Relaxed structures: Fm-3m Rb2Se(111) on R-3c Al2O3(0001)

3 cells of Rb2Se(111) on 4 of Al2O3(0001), with [1-21] along [1-210]; the film is strained by −3.0% and −3.0% in the plane and +3.0% along its normal. The learned potential PET-MAD placed the film on the substrate, for up to three pairs of terminations. DFT then relaxed up to 6 Å on each side of the interface, with the rest of the substrate held and the rest of the film rigid, and the same atoms of each slab alone.

The interface (64 Al, 96 O, 24 Rb and 12 Se atoms), relaxed in r2SCAN+rVV10:
196
Lattice="9.4981 0 0 -4.7491 8.2256 0 0 0 48" pbc="T T F"
Al 0.001 2.742 6.638
Al 4.75 2.742 6.638
Al -2.374 6.855 6.638
Al 2.375 6.855 6.638
O 3.249 0.062 6.83
O 7.998 0.062 6.83
O 0.804 1.268 6.831
O 5.553 1.268 6.831
O 3.071 2.781 6.83
O 7.82 2.781 6.83
O 0.875 4.175 6.83
O 5.624 4.175 6.83
O -1.571 5.381 6.831
O 3.178 5.381 6.831
O 0.697 6.894 6.83
O 5.446 6.894 6.83
Al 2.375 1.37 7.713
Al 7.124 1.37 7.713
Al 0 5.483 7.713
Al 4.749 5.483 7.713
Al 0 0 7.976
Al 4.749 0 7.976
Al -2.374 4.112 7.976
Al 2.375 4.112 7.976
O 1.637 0.089 8.977
O 6.386 0.089 8.977
O 3.853 1.371 8.978
O 8.602 1.371 8.978
O 1.634 2.649 8.977
O 6.383 2.649 8.977
O -0.737 4.202 8.977
O 4.012 4.202 8.977
O 1.478 5.484 8.978
O 6.227 5.484 8.978
O -0.74 6.762 8.977
O 4.009 6.762 8.977
Al 0 2.741 9.852
Al 4.749 2.741 9.852
Al -2.375 6.854 9.852
Al 2.375 6.854 9.852
Al 2.374 1.371 10.309
Al 7.123 1.371 10.309
Al 0 5.484 10.309
Al 4.749 5.484 10.309
O 0.727 1.482 11.154
O 5.476 1.482 11.154
O -1.454 2.742 11.154
O 3.295 2.742 11.154
O 0.727 4.001 11.154
O 5.476 4.001 11.154
O -1.647 5.595 11.154
O 3.102 5.595 11.154
O -3.829 6.855 11.154
O 0.92 6.855 11.154
O -1.647 8.114 11.154
O 3.102 8.114 11.154
Al 0 0 11.992
Al 4.749 0 11.992
Al -2.375 4.113 11.992
Al 2.375 4.113 11.992
Al 0 2.742 12.475
Al 4.749 2.742 12.475
Al -2.375 6.855 12.475
Al 2.374 6.855 12.475
O 1.454 0 13.313
O 6.203 0 13.313
O -0.727 1.26 13.313
O 4.022 1.26 13.313
O 1.647 2.853 13.313
O 6.396 2.853 13.313
O -0.92 4.113 13.313
O 3.829 4.113 13.313
O -3.102 5.372 13.313
O 1.647 5.372 13.313
O -0.727 6.966 13.313
O 4.022 6.966 13.313
Al 2.374 1.371 14.151
Al 7.124 1.371 14.151
Al 0 5.484 14.151
Al 4.749 5.484 14.151
Al 0 0 14.634
Al 4.749 0 14.634
Al -2.375 4.113 14.634
Al 2.375 4.113 14.634
O 3.102 0.111 15.472
O 7.851 0.111 15.472
O 0.92 1.371 15.472
O 5.669 1.371 15.472
O 3.102 2.631 15.472
O 7.851 2.631 15.472
O 0.727 4.224 15.472
O 5.476 4.224 15.472
O -1.454 5.484 15.472
O 3.295 5.484 15.472
O 0.727 6.743 15.472
O 5.476 6.743 15.472
Al 0 2.742 16.31
Al 4.749 2.742 16.31
Al -2.375 6.855 16.31
Al 2.374 6.855 16.31
Al 2.374 1.371 16.792
Al 7.124 1.371 16.792
Al 0 5.484 16.792
Al 4.749 5.484 16.792
O -0.727 1.482 17.631
O 4.022 1.482 17.631
O 1.454 2.742 17.631
O 6.203 2.742 17.631
O -0.727 4.001 17.631
O 4.022 4.001 17.631
O -3.102 5.595 17.631
O 1.647 5.595 17.631
O -0.92 6.855 17.631
O 3.829 6.855 17.631
O -3.102 8.114 17.631
O 1.647 8.114 17.631
Al 4.712 0.002 18.536
Al -2.345 4.106 18.514
Al 2.343 4.11 18.506
Al -4.711 8.223 18.491
Al 4.751 2.748 18.805
Al 2.368 6.871 18.83
Al -0.004 2.733 18.994
Al -2.38 6.839 18.993
O 0.731 1.236 19.803
O 3.187 2.843 19.832
O 7.85 2.831 19.818
O 5.576 4.047 19.849
O 0.925 4.119 19.786
O -1.629 5.35 19.807
O 5.459 6.952 19.783
O -1.454 8.214 19.815
O 5.442 1.385 19.873
O 3.067 5.504 19.861
O 0.79 6.961 19.881
O 3.187 8.182 19.903
Al 2.342 1.319 20.909
Al -0.053 5.445 20.888
Al 4.78 5.524 20.881
Al 7.161 1.416 20.953
Al 0.044 0.028 21.128
Al 2.326 4.105 21.136
Al -2.317 4.106 21.171
Al -0.072 8.2 21.218
Al 4.752 2.752 21.278
Al 2.376 6.87 21.368
O 3.88 1.381 21.941
O 1.638 2.684 21.9
O 3.951 4.19 21.882
O 6.271 5.438 21.897
O 1.493 5.475 21.928
O 4.018 6.841 21.942
O 1.584 0.041 22.017
O 6.321 0.069 21.965
O 8.694 1.38 22.013
O 6.366 2.718 21.959
O -0.755 4.164 22.027
O -0.825 6.794 22.021
Al 0.094 2.767 22.673
Al -2.49 6.789 22.675
Rb 4.473 3.023 24.293
Rb 0.382 6.139 24.335
Rb 3.801 8.21 24.329
Se 0.742 2.887 25.063
Se -2.98 6.267 25.057
Se 5.923 0.539 26.228
Rb 7.458 3.427 26.697
Rb 2.686 0.667 26.758
Rb 2.824 6.043 27.027
Rb 5.931 0.619 29.334
Rb 1.182 3.361 29.334
Rb 5.931 6.103 29.334
Se 2.768 0.62 30.567
Se 7.518 3.361 30.567
Se 2.768 6.103 30.567
Rb 9.096 0.617 31.803
Rb 4.347 3.359 31.803
Rb -0.402 6.101 31.803
Rb 2.765 0.619 34.085
Rb 7.514 3.361 34.085
Rb 2.765 6.103 34.085
Se 9.101 0.62 35.318
Se 4.351 3.361 35.318
Se -0.398 6.103 35.318
Rb 5.93 0.617 36.554
Rb 1.181 3.359 36.554
Rb 5.93 6.101 36.554
Rb 9.101 0.618 38.809
Rb 4.352 3.359 38.809
Rb -0.397 6.101 38.809
Se 5.941 0.614 40.098
Se 1.192 3.356 40.098
Se 5.941 6.097 40.098
Rb 2.771 0.613 41.395
Rb 7.521 3.355 41.395
Rb 2.771 6.097 41.395

The strained slab of Fm-3m Rb2Se(111) alone (24 Rb and 12 Se atoms), relaxed in r2SCAN+rVV10:
36
Lattice="9.4981 0 0 -4.7491 8.2256 0 0 0 30.24" pbc="T T F"
Rb 9.09 0.624 6.737
Rb 4.341 3.366 6.737
Rb -0.408 6.108 6.736
Se 5.925 0.624 7.979
Se 1.175 3.366 7.978
Se 5.925 6.108 7.978
Rb 2.76 0.623 9.252
Rb 7.509 3.366 9.253
Rb 2.76 6.107 9.252
Rb 5.936 0.623 11.51
Rb 1.186 3.364 11.51
Rb 5.935 6.106 11.51
Se 2.773 0.623 12.743
Se 7.522 3.365 12.743
Se 2.773 6.106 12.743
Rb 9.1 0.62 13.979
Rb 4.351 3.362 13.979
Rb -0.398 6.104 13.979
Rb 2.769 0.623 16.261
Rb 7.519 3.364 16.261
Rb 2.769 6.106 16.261
Se 9.105 0.623 17.494
Se 4.356 3.365 17.494
Se -0.393 6.106 17.494
Rb 5.934 0.62 18.73
Rb 1.185 3.362 18.73
Rb 5.934 6.104 18.73
Rb 9.105 0.621 20.985
Rb 4.356 3.362 20.985
Rb -0.393 6.104 20.985
Se 5.945 0.617 22.274
Se 1.196 3.359 22.274
Se 5.945 6.101 22.274
Rb 2.776 0.616 23.572
Rb 7.525 3.358 23.572
Rb 2.776 6.1 23.572
